Relaxed structures from a DFT study of MoCl5 adsorbed on Mo(110) precovered with 7.1 CH3 per nm²

They can include metastable forms and reference structures, such as a clean host or a free molecule. Learned potentials proposed many of the starting structures, and made any amorphous part.

A slab (C8Cl5H24Mo65), relaxed in rev-vdW-DF2 with the first 32 atoms held:
102
Lattice="10.9074 0 0 -3.6358 10.2836 0 0 0 27.5" pbc="T T F"
Mo 0 0 6
Mo 2.727 0 6
Mo 5.454 0 6
Mo 8.181 0 6
Mo -0.909 2.571 6
Mo 1.818 2.571 6
Mo 4.545 2.571 6
Mo 7.272 2.571 6
Mo -1.818 5.142 6
Mo 0.909 5.142 6
Mo 3.636 5.142 6
Mo 6.363 5.142 6
Mo -2.727 7.713 6
Mo 0 7.713 6
Mo 2.727 7.713 6
Mo 5.454 7.713 6
Mo 0.909 1.285 8.226
Mo 3.636 1.285 8.226
Mo 6.363 1.285 8.226
Mo 9.089 1.285 8.226
Mo 0 3.856 8.226
Mo 2.727 3.856 8.226
Mo 5.454 3.856 8.226
Mo 8.181 3.856 8.226
Mo -0.909 6.427 8.226
Mo 1.818 6.427 8.226
Mo 4.545 6.427 8.226
Mo 7.272 6.427 8.226
Mo -1.818 8.998 8.226
Mo 0.909 8.998 8.226
Mo 3.636 8.998 8.226
Mo 6.363 8.998 8.226
Mo 2.707 -0.001 10.447
Mo 4.532 2.58 10.439
Mo 3.664 5.139 10.438
Mo 6.369 5.146 10.438
Mo 5.46 7.714 10.418
Mo 0.019 0.007 10.465
Mo 8.172 0.014 10.463
Mo -0.884 2.566 10.493
Mo 1.841 2.558 10.45
Mo 7.255 2.568 10.464
Mo 0.943 5.134 10.483
Mo 9.072 5.139 10.467
Mo -0.016 7.714 10.463
Mo 2.735 7.713 10.472
Mo 8.154 7.729 10.455
Mo 1.792 10.282 10.46
Mo 4.559 6.341 12.543
Mo -0.901 6.479 12.54
Mo 6.355 1.345 12.597
Mo 8.202 3.893 12.58
Mo 6.285 8.919 12.578
Mo 0.937 9.055 12.588
Mo 8.995 1.208 12.693
Mo 0.954 1.298 12.665
Mo -0.044 3.789 12.687
Mo 2.757 3.829 12.654
Mo 5.547 3.849 12.747
Mo 1.745 6.346 12.664
Mo 3.534 8.924 12.679
Mo 3.707 1.277 12.75
Mo 7.31 6.464 12.767
Mo -1.818 9.031 12.762
C 1.353 2.99 14.348
C 3.254 5.52 14.313
C 9.473 3.722 14.532
C 0.338 6.295 14.519
C 7.572 1.214 14.558
H 2.423 3.231 14.569
H 8.366 3.82 14.644
H 4.249 5.981 14.557
H -0.775 6.37 14.646
C 2.149 8.921 14.566
Cl 10.438 0.557 14.717
H 6.461 1.35 14.676
H 1.371 1.943 14.721
H 1.045 9.07 14.689
H 2.532 6.181 14.825
Cl 4.948 8.244 14.763
Mo 7.395 8.455 14.82
C 5.847 3.788 14.942
C 3.757 1.294 14.973
H 3.306 4.635 14.965
H 7.812 0.291 15.092
H 9.712 2.801 15.073
H 0.809 3.527 15.138
H -1.082 4.562 15.138
H 0.608 5.378 15.051
H 0.688 7.138 15.121
H 2.37 8.002 15.12
H 7.964 2.041 15.155
Cl -1.239 8.832 15.228
H 2.555 9.745 15.156
H 5.455 4.74 15.324
Cl 7.656 6.167 15.252
H 2.87 0.789 15.369
H 4.619 0.784 15.428
H 3.754 2.305 15.393
H 5.264 2.974 15.375
H 6.837 3.705 15.4
Cl 6.989 8.841 17.18

A slab (C8Cl5H24Mo65), relaxed in rev-vdW-DF2 with the first 32 atoms held:
102
Lattice="10.9074 0 0 -3.6358 10.2836 0 0 0 27.5" pbc="T T F"
Mo 0 0 6
Mo 2.727 0 6
Mo 5.454 0 6
Mo 8.181 0 6
Mo -0.909 2.571 6
Mo 1.818 2.571 6
Mo 4.545 2.571 6
Mo 7.272 2.571 6
Mo -1.818 5.142 6
Mo 0.909 5.142 6
Mo 3.636 5.142 6
Mo 6.363 5.142 6
Mo -2.727 7.713 6
Mo 0 7.713 6
Mo 2.727 7.713 6
Mo 5.454 7.713 6
Mo 0.909 1.285 8.226
Mo 3.636 1.285 8.226
Mo 6.363 1.285 8.226
Mo 9.089 1.285 8.226
Mo 0 3.856 8.226
Mo 2.727 3.856 8.226
Mo 5.454 3.856 8.226
Mo 8.181 3.856 8.226
Mo -0.909 6.427 8.226
Mo 1.818 6.427 8.226
Mo 4.545 6.427 8.226
Mo 7.272 6.427 8.226
Mo -1.818 8.998 8.226
Mo 0.909 8.998 8.226
Mo 3.636 8.998 8.226
Mo 6.363 8.998 8.226
Mo 1.83 2.545 10.438
Mo 4.532 2.581 10.439
Mo 6.357 5.161 10.447
Mo -3.635 10.278 10.418
Mo -0.911 10.277 10.438
Mo 5.451 0.017 10.464
Mo 8.165 0.003 10.463
Mo -0.906 2.564 10.472
Mo 7.265 2.596 10.46
Mo 0.928 5.113 10.483
Mo 3.655 5.124 10.45
Mo 9.082 5.156 10.463
Mo -0.003 7.729 10.467
Mo 2.739 7.691 10.493
Mo 5.454 7.692 10.465
Mo 8.156 7.732 10.455
Mo 0.995 1.3 12.544
Mo -0.955 6.402 12.541
Mo 6.304 1.273 12.597
Mo 8.136 3.81 12.588
Mo 0.88 8.966 12.58
Mo 6.41 9.097 12.578
Mo 3.672 1.2 12.746
Mo 9.126 1.405 12.679
Mo 2.762 3.838 12.653
Mo 0.052 3.953 12.665
Mo 4.548 6.38 12.664
Mo 1.867 6.492 12.687
Mo 3.676 9.114 12.692
Mo 5.486 3.791 12.752
Mo 7.24 6.415 12.762
Mo -1.841 8.949 12.767
C 1.337 2.806 14.313
C 3.086 5.44 14.348
C -0.369 5.297 14.519
C 1.467 7.824 14.533
C 6.832 0.169 14.558
H 1.229 1.716 14.558
C 8.669 2.712 14.565
H 3.218 4.35 14.566
H -0.812 6.321 14.646
H 1.006 8.836 14.644
H 6.334 1.172 14.676
H 8.161 3.704 14.688
H 4.079 5.773 14.72
Cl 4.772 7.971 14.715
Cl 10.24 0.298 14.763
H 0.473 3.27 14.821
Mo 7.22 8.204 14.819
C 3.833 0.936 14.941
H 2.187 3.05 14.968
C 5.487 3.741 14.975
H 7.783 0.251 15.091
H 9.61 2.811 15.119
H -1.046 4.686 15.122
H 0.586 5.349 15.051
H 2.399 5.773 15.137
H 0.793 7.214 15.14
H 2.415 7.906 15.073
H 8.028 2.056 15.158
Cl 7.621 5.934 15.228
H 2.549 9.808 15.155
H 2.804 0.988 15.321
Cl -1.444 8.722 15.253
H 4.239 0.031 15.4
H 4.404 1.759 15.374
H 6.257 3.101 15.43
H 4.533 3.404 15.395
H 5.664 4.746 15.371
Cl 6.717 8.454 17.178

A slab (C8Cl5H24Mo65), relaxed in rev-vdW-DF2 with the first 32 atoms held:
102
Lattice="10.9074 0 0 -3.6358 10.2836 0 0 0 27.5" pbc="T T F"
Mo 0 0 6
Mo 2.727 0 6
Mo 5.454 0 6
Mo 8.181 0 6
Mo -0.909 2.571 6
Mo 1.818 2.571 6
Mo 4.545 2.571 6
Mo 7.272 2.571 6
Mo -1.818 5.142 6
Mo 0.909 5.142 6
Mo 3.636 5.142 6
Mo 6.363 5.142 6
Mo -2.727 7.713 6
Mo 0 7.713 6
Mo 2.727 7.713 6
Mo 5.454 7.713 6
Mo 0.909 1.285 8.226
Mo 3.636 1.285 8.226
Mo 6.363 1.285 8.226
Mo 9.089 1.285 8.226
Mo 0 3.856 8.226
Mo 2.727 3.856 8.226
Mo 5.454 3.856 8.226
Mo 8.181 3.856 8.226
Mo -0.909 6.427 8.226
Mo 1.818 6.427 8.226
Mo 4.545 6.427 8.226
Mo 7.272 6.427 8.226
Mo -1.818 8.998 8.226
Mo 0.909 8.998 8.226
Mo 3.636 8.998 8.226
Mo 6.363 8.998 8.226
Mo 1.83 2.546 10.438
Mo 4.532 2.581 10.438
Mo 6.357 5.161 10.447
Mo -3.634 10.278 10.417
Mo -0.911 10.277 10.438
Mo 5.451 0.017 10.464
Mo 8.165 0.003 10.463
Mo -0.906 2.564 10.471
Mo 7.265 2.596 10.46
Mo 0.928 5.113 10.483
Mo 3.655 5.124 10.451
Mo 9.083 5.157 10.463
Mo -0.003 7.729 10.467
Mo 2.739 7.691 10.493
Mo 5.454 7.693 10.465
Mo 8.157 7.733 10.455
Mo 0.993 1.302 12.543
Mo -0.954 6.402 12.541
Mo 6.304 1.274 12.597
Mo 8.136 3.811 12.588
Mo 0.88 8.965 12.58
Mo 6.412 9.1 12.579
Mo 3.672 1.199 12.744
Mo 9.126 1.405 12.679
Mo 2.763 3.837 12.652
Mo 0.055 3.951 12.664
Mo 4.548 6.381 12.665
Mo 1.867 6.492 12.688
Mo 3.677 9.114 12.692
Mo 5.485 3.791 12.75
Mo 7.241 6.417 12.762
Mo -1.84 8.949 12.766
C 1.332 2.801 14.317
C 3.09 5.442 14.347
C -0.363 5.296 14.518
C 1.466 7.827 14.533
C 6.831 0.171 14.559
H 1.221 1.711 14.561
C 8.671 2.714 14.564
H 3.207 4.354 14.575
H -0.808 6.319 14.648
H 1.002 8.838 14.644
H 6.331 1.173 14.677
H 8.164 3.706 14.688
H 4.09 5.765 14.714
Cl 4.77 7.97 14.716
Cl 10.232 0.295 14.766
Mo 7.218 8.204 14.819
C 3.826 0.935 14.939
H 2.205 3.034 14.945
H 0.488 3.27 14.852
C 5.49 3.735 14.972
H 0.593 5.349 15.048
H 7.781 0.254 15.093
H 9.613 2.811 15.115
H -1.038 4.682 15.12
H 2.41 5.79 15.137
H 0.793 7.215 15.14
H 2.414 7.91 15.073
H 8.03 2.057 15.157
Cl 7.625 5.935 15.227
H 2.547 9.809 15.155
H 2.795 0.971 15.316
Cl -1.445 8.72 15.253
H 4.247 0.038 15.402
H 4.383 1.768 15.371
H 6.253 3.087 15.427
H 4.533 3.409 15.393
H 5.678 4.738 15.37
Cl 6.718 8.452 17.179

A slab (C8Cl5H24Mo65), relaxed in rev-vdW-DF2 with the first 32 atoms held:
102
Lattice="10.9074 0 0 -3.6358 10.2836 0 0 0 27.5" pbc="T T F"
Mo 0 0 6
Mo 2.727 0 6
Mo 5.454 0 6
Mo 8.181 0 6
Mo -0.909 2.571 6
Mo 1.818 2.571 6
Mo 4.545 2.571 6
Mo 7.272 2.571 6
Mo -1.818 5.142 6
Mo 0.909 5.142 6
Mo 3.636 5.142 6
Mo 6.363 5.142 6
Mo -2.727 7.713 6
Mo 0 7.713 6
Mo 2.727 7.713 6
Mo 5.454 7.713 6
Mo 0.909 1.285 8.226
Mo 3.636 1.285 8.226
Mo 6.363 1.285 8.226
Mo 9.089 1.285 8.226
Mo 0 3.856 8.226
Mo 2.727 3.856 8.226
Mo 5.454 3.856 8.226
Mo 8.181 3.856 8.226
Mo -0.909 6.427 8.226
Mo 1.818 6.427 8.226
Mo 4.545 6.427 8.226
Mo 7.272 6.427 8.226
Mo -1.818 8.998 8.226
Mo 0.909 8.998 8.226
Mo 3.636 8.998 8.226
Mo 6.363 8.998 8.226
Mo 5.467 0.008 10.433
Mo 8.203 0.023 10.422
Mo -0.914 2.587 10.432
Mo 0.913 5.165 10.424
Mo -2.72 7.707 10.445
Mo 2.718 7.737 10.419
Mo 5.463 7.706 10.442
Mo -3.618 10.261 10.444
Mo 2.743 0 10.468
Mo 1.807 2.595 10.459
Mo 4.55 2.562 10.481
Mo 7.245 2.577 10.521
Mo 6.333 5.109 10.465
Mo 9.079 5.131 10.515
Mo 3.642 5.161 10.49
Mo -0.024 7.721 10.471
Mo 3.67 1.244 12.537
Mo 0.852 1.313 12.543
Mo 3.599 8.966 12.464
Mo 9.091 1.197 12.555
Mo 2.682 3.771 12.639
Mo 1.757 6.446 12.621
Mo 7.207 6.397 12.623
Mo 6.438 1.321 12.745
Mo -0.055 3.931 12.688
Mo 8.304 3.885 12.715
Mo 4.451 6.364 12.71
Mo -0.943 6.567 12.725
Mo 6.377 8.899 12.682
Mo 5.385 3.814 12.817
Mo -1.819 9.031 12.768
Mo 0.89 9.104 12.758
C 2.401 2.068 14.274
C 1.511 4.797 14.299
C 3.167 7.577 14.258
H 3.26 8.691 14.411
C 7.86 0.873 14.538
H 1.363 1.7 14.538
H 8.976 0.714 14.585
H 3.05 1.205 14.562
C -1.136 3.278 14.604
H 2.093 7.45 14.554
H 5.584 1.309 14.745
C 5.5 2.414 14.651
C 4.694 5.299 14.713
H 1.451 5.839 14.673
H 8.733 2.941 14.751
H 2.443 4.431 14.752
Cl 7.492 5.065 14.756
Mo 8.001 7.471 14.832
H -0.556 2.395 14.921
H 0.713 4.302 14.869
C 0.937 9.504 14.975
H 3.876 10.239 15.03
H 4.508 2.598 15.07
H 2.589 2.762 15.105
H 5.203 4.41 15.082
H 5.294 6.111 15.149
H 3.719 7.225 15.135
Cl 5.943 8.694 15.088
H 3.726 5.3 15.221
Cl -0.729 6.542 15.213
Cl -2.067 9.64 15.179
H 7.683 1.675 15.266
H -1.017 4.089 15.337
H 1.968 9.667 15.321
H 3.996 0.034 15.428
H 6.237 2.82 15.361
H 0.562 8.588 15.453
Cl 7.693 7.12 17.208

A slab (C8Cl5H24Mo65), relaxed in rev-vdW-DF2 with the first 32 atoms held:
102
Lattice="10.9074 0 0 -3.6358 10.2836 0 0 0 27.5" pbc="T T F"
Mo 0 0 6
Mo 2.727 0 6
Mo 5.454 0 6
Mo 8.181 0 6
Mo -0.909 2.571 6
Mo 1.818 2.571 6
Mo 4.545 2.571 6
Mo 7.272 2.571 6
Mo -1.818 5.142 6
Mo 0.909 5.142 6
Mo 3.636 5.142 6
Mo 6.363 5.142 6
Mo -2.727 7.713 6
Mo 0 7.713 6
Mo 2.727 7.713 6
Mo 5.454 7.713 6
Mo 0.909 1.285 8.226
Mo 3.636 1.285 8.226
Mo 6.363 1.285 8.226
Mo 9.089 1.285 8.226
Mo 0 3.856 8.226
Mo 2.727 3.856 8.226
Mo 5.454 3.856 8.226
Mo 8.181 3.856 8.226
Mo -0.909 6.427 8.226
Mo 1.818 6.427 8.226
Mo 4.545 6.427 8.226
Mo 7.272 6.427 8.226
Mo -1.818 8.998 8.226
Mo 0.909 8.998 8.226
Mo 3.636 8.998 8.226
Mo 6.363 8.998 8.226
Mo 2.719 0.018 10.398
Mo 5.461 0.019 10.425
Mo -1.804 5.14 10.417
Mo 6.35 5.138 10.425
Mo 5.45 7.693 10.412
Mo 1.807 2.593 10.457
Mo 4.522 2.578 10.461
Mo 7.286 2.587 10.513
Mo 9.99 2.556 10.455
Mo 3.621 5.141 10.539
Mo 0.933 5.161 10.487
Mo -2.732 7.736 10.453
Mo -0.006 7.698 10.494
Mo 2.728 7.695 10.483
Mo 4.566 10.278 10.469
Mo 7.267 10.279 10.461
Mo 7.271 6.365 12.431
Mo -0.015 3.934 12.537
Mo 3.641 1.248 12.569
Mo 6.333 1.201 12.648
Mo 0.911 1.305 12.616
Mo 0.864 9.005 12.551
Mo 3.672 9.063 12.556
Mo 5.542 3.818 12.749
Mo 8.113 3.843 12.71
Mo 2.71 3.875 12.733
Mo -0.97 6.487 12.702
Mo 4.524 6.467 12.721
Mo -1.804 8.938 12.687
Mo 6.32 9.023 12.723
Mo 9.164 1.226 12.765
Mo 1.902 6.63 12.954
C 6.232 7.117 14.229
C 5.059 2.05 14.269
H 4.735 3.118 14.447
C 6.911 0.058 14.54
H 7.173 6.561 14.473
H 6.502 8.149 14.54
H 4.128 1.514 14.604
C 1.271 8.135 14.633
H 0.664 9.095 14.592
H 3.778 9.347 14.649
Cl 9.233 2.839 14.7
Mo 0.821 2.855 14.731
C 6.795 4.227 14.721
C 3.45 6.501 14.747
C -1.735 7.829 14.674
Cl 1.924 0.634 14.815
Cl 0.158 5.255 14.774
C 6.145 10.019 14.799
H -1.782 6.753 14.936
H 5.883 4.774 15.015
H 7.613 4.89 15.038
H 4.13 5.684 15.023
H 7.566 0.733 15.103
H 9.544 0.749 15.128
H 5.714 1.889 15.133
H 5.574 6.827 15.05
H -2.687 8.214 15.053
H 2.341 10.25 15.097
H 2.497 6.131 15.156
H 2.15 8.395 15.216
H 7.152 9.869 15.206
H 6.855 3.331 15.35
H 3.708 7.4 15.321
H 0.656 7.495 15.268
H -0.959 8.265 15.306
Cl 2.884 3.678 15.435
H 5.449 9.402 15.384
Cl 0.251 2.555 17.07

A slab (C8Cl5H24Mo65, net moment 1.8 μB), relaxed in rev-vdW-DF2 with the first 32 atoms held:
102
Lattice="10.9074 0 0 -3.6358 10.2836 0 0 0 27.5" pbc="T T F"
Mo 0 0 6
Mo 2.727 0 6
Mo 5.454 0 6
Mo 8.181 0 6
Mo -0.909 2.571 6
Mo 1.818 2.571 6
Mo 4.545 2.571 6
Mo 7.272 2.571 6
Mo -1.818 5.142 6
Mo 0.909 5.142 6
Mo 3.636 5.142 6
Mo 6.363 5.142 6
Mo -2.727 7.713 6
Mo 0 7.713 6
Mo 2.727 7.713 6
Mo 5.454 7.713 6
Mo 0.909 1.285 8.226
Mo 3.636 1.285 8.226
Mo 6.363 1.285 8.226
Mo 9.089 1.285 8.226
Mo 0 3.856 8.226
Mo 2.727 3.856 8.226
Mo 5.454 3.856 8.226
Mo 8.181 3.856 8.226
Mo -0.909 6.427 8.226
Mo 1.818 6.427 8.226
Mo 4.545 6.427 8.226
Mo 7.272 6.427 8.226
Mo -1.818 8.998 8.226
Mo 0.909 8.998 8.226
Mo 3.636 8.998 8.226
Mo 6.363 8.998 8.226
Mo 2.712 0.018 10.442
Mo 8.188 0.003 10.441
Mo -0.901 2.577 10.444
Mo 7.26 10.275 10.446
Mo 5.44 0.015 10.484
Mo 1.833 2.539 10.457
Mo 4.553 2.575 10.475
Mo 7.255 2.565 10.456
Mo -1.815 5.13 10.455
Mo 0.9 5.147 10.482
Mo 3.623 5.146 10.496
Mo 6.37 5.148 10.454
Mo -2.691 7.712 10.451
Mo 0.014 7.702 10.491
Mo 2.707 7.731 10.453
Mo 5.441 7.716 10.464
Mo 9.06 1.243 12.595
Mo 0.93 1.298 12.62
Mo 6.365 1.337 12.586
Mo -0.004 3.826 12.581
Mo 2.711 3.936 12.626
Mo 8.23 3.856 12.615
Mo 4.555 6.441 12.602
Mo 7.199 6.398 12.6
Mo -1.866 8.928 12.616
Mo 6.363 8.979 12.581
Mo 0.892 9.072 12.557
Mo 5.503 3.85 12.706
Mo -0.957 6.437 12.746
Mo 3.612 8.986 12.695
Mo 3.56 1.312 12.789
Mo 1.85 6.406 12.802
C 5.289 9.918 14.327
C 5.31 2.043 14.418
C -1.197 4.472 14.383
C 5.774 5.768 14.401
C 1.96 8.31 14.386
H 9.045 0.719 14.646
C 2.136 1.327 14.644
C -1.495 7.699 14.619
H 1.004 1.215 14.72
H 8.726 4.032 14.734
H 2.823 4.091 14.729
C 2.357 5.121 14.67
H 6.758 6.216 14.729
H -1.864 8.768 14.719
H 1.127 8.99 14.731
H 4.407 1.508 14.809
H 1.661 7.306 14.787
H 4.348 9.603 14.827
H 6.165 1.456 14.854
H -0.441 3.791 14.85
H 5.744 4.794 14.929
H -1.113 5.432 14.925
H 5.035 6.418 14.925
H 6.122 9.385 14.858
H 5.317 2.983 15.004
H 2.807 8.588 15.042
H 2.486 0.459 15.228
H 2.317 2.228 15.249
H -2.274 7.17 15.19
H -0.576 7.694 15.228
H 1.427 5.035 15.255
H 3.073 5.716 15.258
Cl 9.717 1.835 16.804
Cl 4.643 7.915 17.022
Cl 6.783 0.487 17.223
Cl 7.59 9.274 17.259
Mo 5.381 10.048 17.595
Cl 5.4 10.164 19.811

A slab (C8H24Mo64), relaxed in rev-vdW-DF2 with the first 32 atoms held:
96
Lattice="10.9074 0 0 -3.6358 10.2836 0 0 0 27.5" pbc="T T F"
Mo 0 0 6
Mo 2.727 0 6
Mo 5.454 0 6
Mo 8.181 0 6
Mo -0.909 2.571 6
Mo 1.818 2.571 6
Mo 4.545 2.571 6
Mo 7.272 2.571 6
Mo -1.818 5.142 6
Mo 0.909 5.142 6
Mo 3.636 5.142 6
Mo 6.363 5.142 6
Mo -2.727 7.713 6
Mo 0 7.713 6
Mo 2.727 7.713 6
Mo 5.454 7.713 6
Mo 0.909 1.285 8.226
Mo 3.636 1.285 8.226
Mo 6.363 1.285 8.226
Mo 9.089 1.285 8.226
Mo 0 3.856 8.226
Mo 2.727 3.856 8.226
Mo 5.454 3.856 8.226
Mo 8.181 3.856 8.226
Mo -0.909 6.427 8.226
Mo 1.818 6.427 8.226
Mo 4.545 6.427 8.226
Mo 7.272 6.427 8.226
Mo -1.818 8.998 8.226
Mo 0.909 8.998 8.226
Mo 3.636 8.998 8.226
Mo 6.363 8.998 8.226
Mo 4.529 2.573 10.439
Mo 6.359 5.153 10.442
Mo -2.727 7.716 10.444
Mo 5.462 7.733 10.417
Mo 7.265 10.28 10.421
Mo 5.437 0.001 10.489
Mo 8.188 0.008 10.461
Mo -0.894 2.576 10.488
Mo 1.833 2.557 10.461
Mo 7.252 2.579 10.475
Mo -1.817 5.143 10.455
Mo 0.932 5.135 10.513
Mo 3.657 5.134 10.452
Mo 0.004 7.702 10.466
Mo 2.743 7.709 10.48
Mo -0.917 10.276 10.454
Mo 9.052 1.165 12.629
Mo 0.92 1.269 12.603
Mo 6.372 1.37 12.62
Mo 8.19 3.972 12.602
Mo 4.536 6.368 12.591
Mo -0.909 6.518 12.605
Mo 7.263 6.483 12.571
Mo 3.622 8.884 12.626
Mo -1.814 9.049 12.574
Mo 6.342 8.975 12.579
Mo 0.937 9.056 12.626
Mo -0.072 3.777 12.696
Mo 2.74 3.822 12.693
Mo 1.734 6.357 12.698
Mo 3.724 1.241 12.785
Mo 5.56 3.843 12.776
C 1.25 2.817 14.348
C 3.225 5.585 14.356
C 7.807 1.196 14.533
C 2.409 8.866 14.545
H 2.326 3.016 14.607
C 9.412 3.926 14.575
H 4.209 6.106 14.616
C 0.303 6.522 14.592
H 6.705 1.208 14.737
H 1.163 1.719 14.65
H 8.307 4.11 14.698
H -0.82 6.667 14.693
H 1.32 9.044 14.743
H 3.392 4.571 14.779
H 8.177 0.272 15.002
C 3.876 0.984 15.006
C 5.834 3.922 14.991
H 8.166 2.047 15.116
H 9.617 3.001 15.127
H 0.7 3.338 15.143
H -1.075 4.756 15.146
H 2.514 6.053 15.051
H 2.643 7.925 15.056
H 2.876 9.668 15.124
H 0.523 5.607 15.16
H 0.679 7.37 15.171
H 3.238 0.165 15.378
H 4.878 0.838 15.431
H 6.639 3.316 15.424
H 4.905 3.521 15.428
H 5.976 4.953 15.355
H 3.506 1.915 15.465
